Relaxed point defects in Dy5Zr3Ir2Al2 (F-43m)

Each is one defect in a periodic cell, named by the atoms that it adds and removes. Nearby atoms may have rearranged, and its site needn't be the most stable one. Unless it was free, the lattice is the bulk crystal's, which may come from another functional.

One Dy vacancy (Al8Dy19Ir8Zr12, net moment 9.3 μB), relaxed in r2SCAN:
47
Lattice="6.5693 0 6.5693 0 -6.5693 -6.5693 26.2773 0 0" pbc="T T T"
Zr 3.875 -6.53 -6.493
Dy 14.42 -5.245 -5.228
Ir 11.617 -5.115 -5.085
Al 1.516 -5.163 -4.826
Al 4.428 -4.441 -4.327
Zr 19.762 -6.477 -4.236
Dy 23.088 -5.854 -3.339
Dy 25.602 -3.346 -3.297
Dy 9.773 -5.728 -3.169
Dy 12.439 -3.237 -3.237
Dy 7.268 -3.304 -3.143
Zr 26.346 -6.504 -2.37
Al 28.548 -4.464 -2.166
Al 15.318 -4.329 -2.192
Zr 13.119 -6.529 -2.114
Al 4.458 -2.194 -2.05
Ir 21.132 -5.123 -1.542
Dy 5.254 -5.37 -1.439
Ir 24.841 -1.577 -1.386
Dy 18.377 -5.178 -1.331
Ir 11.641 -1.395 -1.337
Ir 8.023 -5.231 -0.833
Dy 9.805 -3.255 -0.558
Dy 22.947 -3.305 -0.639
Zr 26.273 -4.202 -0.061
Zr 24.035 -6.517 0.004
Zr 15.469 -6.429 -0.045
Zr 19.719 -2.236 0
Zr 22.022 -0.023 -0.008
Zr 13.11 -4.17 0.063
Zr 6.526 -2.536 0.077
Dy 29.553 -3.329 0.672
Dy 16.437 -3.213 0.683
Ir 31.83 -4.959 1.248
Ir 27.875 -1.121 1.191
Dy 25.023 -1.247 1.297
Ir 14.52 -1.472 1.495
Dy 11.787 -1.303 1.464
Zr 6.461 -0.017 1.997
Al 24.079 -4.305 2.214
Al 21.947 -2.184 2.234
Dy 26.973 -3.194 3.204
Dy 29.545 -0.711 3.293
Dy 16.419 -0.643 3.312
Al 24.114 -2.134 4.321
Dy 7.882 -1.404 5.012
Dy 21.029 -1.291 5.257

One Zr vacancy (Al8Dy20Ir8Zr11, net moment 9.5 μB), relaxed in r2SCAN:
47
Lattice="6.5693 0 6.5693 0 -6.5693 -6.5693 26.2773 0 0" pbc="T T T"
Dy 14.478 -5.215 -5.21
Ir 11.679 -5.139 -5.128
Ir 24.846 -5.125 -5.124
Al 17.509 -4.35 -4.348
Al 4.415 -4.292 -4.288
Dy 23.005 -5.898 -3.298
Dy 12.488 -3.311 -3.258
Dy 20.387 -3.316 -3.253
Dy 9.933 -5.926 -3.2
Al 4.415 -2.281 -2.277
Zr 13.188 -6.568 -2.242
Al 15.362 -4.371 -2.198
Al 2.26 -4.335 -2.235
Al 17.509 -2.221 -2.219
Ir 7.934 -5.065 -1.505
Ir 21.205 -5.159 -1.411
Ir 11.679 -1.442 -1.431
Dy 14.478 -1.36 -1.354
Ir 24.846 -1.446 -1.445
Dy 5.228 -5.231 -1.338
Dy 18.404 -5.235 -1.334
Dy 23.005 -3.272 -0.672
Dy 9.933 -3.369 -0.643
Zr 23.956 -6.566 -0.004
Zr 28.589 -6.537 -0.032
Zr 13.188 -4.327 -0.001
Zr 26.326 -4.252 0
Zr 6.676 -2.285 -0.001
Zr 19.706 -2.284 0.007
Zr 8.953 -0.037 0.037
Dy 16.437 -3.296 0.674
Dy 29.641 -3.21 0.65
Dy 7.92 -5.266 1.303
Dy 11.855 -1.345 1.345
Dy 24.918 -1.337 1.337
Ir 14.646 -1.409 1.409
Ir 27.632 -1.51 1.51
Al 8.831 -2.231 2.231
Al 21.935 -2.209 2.209
Zr 6.676 0.001 2.285
Zr 19.706 -0.007 2.284
Dy 29.641 -0.65 3.21
Dy 13.855 -3.256 3.256
Dy 32.238 -3.269 3.269
Dy 16.437 -0.674 3.296
Zr 26.326 0 4.252
Dy 7.92 -1.303 5.266

One Ir vacancy (Al8Dy20Ir7Zr12, net moment 11.9 μB), relaxed in r2SCAN:
47
Lattice="6.5693 0 6.5693 0 -6.5693 -6.5693 26.2773 0 0" pbc="T T T"
Zr 8.795 -6.54 -6.516
Dy 1.346 -5.224 -5.218
Dy 14.476 -5.231 -5.229
Zr 19.75 -6.527 -4.403
Al 17.485 -4.372 -4.356
Dy 9.873 -5.86 -3.274
Dy 22.995 -5.918 -3.272
Dy 20.359 -3.282 -3.272
Zr 13.142 -6.566 -2.359
Al 15.339 -4.369 -2.215
Al 2.236 -4.334 -2.212
Al 17.471 -2.237 -2.191
Ir 21.107 -5.171 -1.455
Ir 8.063 -5.076 -1.383
Ir 24.837 -1.441 -1.439
Dy 18.347 -5.293 -1.348
Dy 5.262 -5.22 -1.334
Dy 14.415 -1.361 -1.348
Dy 22.982 -3.295 -0.674
Dy 9.905 -3.234 -0.679
Zr 28.627 -6.566 -0.024
Zr 10.842 -6.549 -0.009
Zr 26.281 -4.22 -0.024
Zr 19.695 -2.352 0.003
Zr 6.589 -2.297 -0.009
Zr 17.356 -0.013 0.003
Zr 13.168 -4.343 0.053
Dy 16.442 -3.266 0.684
Dy 29.568 -3.278 0.661
Dy 11.804 -1.335 1.3
Dy 24.943 -1.334 1.348
Ir 18.292 -5.127 1.428
Ir 31.397 -5.129 1.439
Ir 14.581 -1.416 1.428
Ir 27.718 -1.45 1.439
Al 10.937 -4.33 2.215
Al 8.808 -2.202 2.215
Al 21.906 -2.223 2.213
Zr 6.556 -0.013 2.343
Dy 13.848 -3.265 3.296
Dy 19.027 -3.264 3.3
Dy 32.188 -3.283 3.283
Dy 16.444 -0.681 3.3
Dy 29.563 -0.659 3.283
Al 10.947 -2.191 4.329
Zr 26.277 0 4.319
Dy 7.918 -1.308 5.235

One Al vacancy (Al7Dy20Ir8Zr12, net moment 10.3 μB), relaxed in r2SCAN:
47
Lattice="6.5693 0 6.5693 0 -6.5693 -6.5693 26.2773 0 0" pbc="T T T"
Zr 8.91 -6.555 -6.503
Zr 4.317 -6.533 -6.508
Zr 17.428 -6.54 -6.535
Dy 1.324 -5.245 -5.24
Dy 14.501 -5.207 -5.193
Ir 11.72 -5.121 -5.071
Al 4.359 -4.43 -4.412
Al 17.516 -4.333 -4.32
Zr 6.6 -6.538 -4.209
Zr 19.732 -6.545 -4.25
Dy 23.006 -5.89 -3.256
Dy 20.387 -3.271 -3.256
Dy 25.629 -3.282 -3.269
Dy 9.887 -5.847 -3.244
Dy 7.292 -3.252 -3.244
Dy 12.5 -3.253 -3.243
Zr 13.235 -6.473 -2.219
Al 28.423 -4.424 -2.22
Al 15.382 -4.326 -2.169
Al 17.5 -2.208 -2.189
Ir 8.009 -5.129 -1.457
Ir 21.175 -5.102 -1.404
Ir 11.71 -1.429 -1.371
Dy 5.232 -5.226 -1.343
Dy 18.4 -5.222 -1.286
Dy 14.486 -1.308 -1.286
Dy 9.86 -3.278 -0.622
Dy 23.016 -3.261 -0.63
Zr 28.614 -6.526 0.016
Zr 26.321 -4.233 0.016
Zr 19.737 -2.28 0.034
Zr 13.153 -4.229 0.067
Zr 6.606 -2.252 0.062
Dy 16.449 -3.259 0.713
Dy 29.571 -3.276 0.71
Dy 24.961 -1.316 1.347
Ir 31.388 -5.105 1.431
Ir 27.741 -1.459 1.431
Dy 11.808 -1.331 1.385
Ir 14.587 -1.419 1.499
Al 8.708 -2.21 2.157
Al 21.944 -2.192 2.25
Dy 16.455 -0.638 3.327
Dy 29.564 -0.649 3.3
Zr 26.267 -0.01 4.297
Ir 31.432 -1.415 5.14
Dy 7.912 -1.337 5.227
